Relaxed structures from a DFT study of a free-standing (010) film of 6 cation layers cut from monoclinic (P21/c) ZrO2; with 3 H2O taken up on each face per 27 Å² cell

They can include metastable forms, forms that only their symmetry keeps from distorting, and reference structures, such as a clean host or a free molecule. Many lattices were held, and may come from another functional. Learned potentials proposed many of the starting structures, and made any amorphous part.

A film (12 H, 30 O and 12 Zr atoms), relaxed in r2SCAN+rVV10:
54
Lattice="5.1297 0 0 0.84 5.2242 0 0 0 35.7" pbc="T T F"
H 2.125 3.985 6.989
O 2.603 4.315 7.752
H 2.021 4.998 8.181
H 3.033 3.056 9.135
H 3.899 5.078 9.127
H 4.825 1.248 9.345
O 0.55 0.78 9.374
O 3.321 2.483 9.871
H 1.201 4.257 9.899
O 3.773 5.149 10.079
O 0.906 3.455 10.373
Zr 1.712 1.512 10.921
Zr 4.274 3.682 11.477
O 5.062 1.746 12
O 2.311 0.095 12.466
O 2.732 2.69 12.564
O 5.457 4.359 13.026
Zr 3.909 1.085 13.594
Zr 2.094 4.13 14.048
O 0.533 0.859 14.645
O 3.256 2.508 15.082
O 3.671 5.123 15.174
O 0.961 3.47 15.629
Zr 1.684 1.515 16.224
Zr 4.323 3.703 16.655
O 5.048 1.749 17.258
O 2.333 0.096 17.703
O 2.753 2.708 17.791
O 5.469 4.361 18.236
Zr 3.905 1.089 18.838
Zr 2.104 4.125 19.273
O 0.541 0.855 19.867
O 3.253 2.508 20.319
O 3.677 5.118 20.413
O 0.955 3.467 20.85
Zr 1.677 1.514 21.449
Zr 4.33 3.694 21.898
O 5.039 1.742 22.469
O 2.316 0.075 22.934
O 2.735 2.705 23.024
O 5.483 4.351 23.496
Zr 3.858 1.068 24.02
Zr 2.131 4.116 24.572
O 0.491 0.836 25.123
O 3.345 2.526 25.415
H 0.773 1.639 25.606
O 3.748 5.081 25.627
O 0.965 3.38 26.118
H 5.232 3.831 26.143
H 2.63 0.408 26.376
H 3.388 2.422 26.377
H 1.632 2.479 27.335
O 2.248 1.819 27.762
H 2.161 1.919 28.711

A film (12 H, 30 O and 12 Zr atoms), relaxed in r2SCAN+rVV10:
54
Lattice="5.1297 0 0 0.84 5.2242 0 0 0 35.5" pbc="T T F"
H 2.085 3.945 7.001
O 2.58 4.299 7.744
H 2.001 4.984 8.172
H 3.018 3.05 9.129
H 3.884 5.069 9.118
H 4.811 1.242 9.335
O 0.535 0.774 9.363
O 3.306 2.476 9.864
H 1.187 4.249 9.891
O 3.758 5.141 10.07
O 0.891 3.447 10.365
Zr 1.697 1.505 10.911
Zr 4.259 3.675 11.47
O 5.047 1.739 11.992
O 2.296 0.088 12.458
O 2.718 2.683 12.557
O 5.442 4.352 13.021
Zr 3.894 1.078 13.588
Zr 2.08 4.124 14.041
O 0.519 0.854 14.637
O 3.242 2.503 15.076
O 3.657 5.118 15.168
O 0.946 3.466 15.622
Zr 1.669 1.51 16.215
Zr 4.31 3.699 16.65
O 5.035 1.746 17.252
O 2.319 0.094 17.696
O 2.738 2.706 17.786
O 5.454 4.359 18.231
Zr 3.89 1.089 18.834
Zr 2.09 4.125 19.265
O 0.527 0.856 19.862
O 3.238 2.509 20.316
O 3.663 5.119 20.407
O 0.94 3.47 20.845
Zr 1.661 1.516 21.443
Zr 4.316 3.696 21.895
O 5.025 1.746 22.465
O 2.3 0.077 22.927
O 2.719 2.706 23.026
O 5.469 4.358 23.49
Zr 3.841 1.069 24.016
Zr 2.118 4.123 24.571
O 0.472 0.842 25.121
O 3.339 2.535 25.414
H 0.769 1.644 25.594
O 3.728 5.095 25.621
O 0.957 3.391 26.119
H 5.233 3.86 26.149
H 2.6 0.443 26.356
H 3.464 2.465 26.366
H 1.587 2.383 27.316
O 2.168 1.701 27.745
H 1.683 1.359 28.499

A film (12 H, 30 O and 12 Zr atoms), relaxed in r2SCAN+rVV10:
54
Lattice="5.1297 0 0 0.84 5.2242 0 0 0 35.4" pbc="T T F"
H 3.582 3.746 7.012
O 2.933 3.988 7.678
H 3.009 3.289 8.38
H 0.787 0.583 8.48
H 3.632 4.914 9.063
O 0.42 0.836 9.334
H 4.009 1.766 9.571
O 3.331 2.438 9.823
H 1.18 4.271 9.824
O 3.675 5.128 10.013
O 0.913 3.479 10.333
Zr 1.664 1.51 10.858
Zr 4.25 3.708 11.42
O 5.048 1.757 11.949
O 2.292 0.123 12.417
O 2.714 2.715 12.504
O 5.43 4.376 12.968
Zr 3.881 1.11 13.54
Zr 2.069 4.15 13.99
O 0.504 0.876 14.592
O 3.229 2.53 15.026
O 3.645 5.145 15.118
O 0.933 3.49 15.569
Zr 1.655 1.538 16.166
Zr 4.298 3.73 16.601
O 5.023 1.777 17.205
O 2.306 0.124 17.648
O 2.726 2.736 17.735
O 5.442 4.389 18.178
Zr 3.877 1.118 18.783
Zr 2.075 4.151 19.216
O 0.512 0.88 19.815
O 3.225 2.535 20.264
O 3.648 5.144 20.357
O 0.924 3.492 20.793
Zr 1.648 1.54 21.395
Zr 4.3 3.724 21.842
O 5.008 1.766 22.414
O 2.293 0.106 22.881
O 2.711 2.737 22.968
O 5.466 4.371 23.437
Zr 3.829 1.099 23.964
Zr 2.082 4.126 24.53
O 0.493 0.872 25.05
O 3.259 2.521 25.372
H 0.76 1.66 25.562
O 3.749 5.057 25.564
H 4.426 4.386 25.816
O 0.843 3.453 26.056
H 3.223 2.31 26.322
H 1.212 3.191 26.906
H 2.591 0.687 27.01
O 2.516 1.387 27.711
H 3.15 1.134 28.388
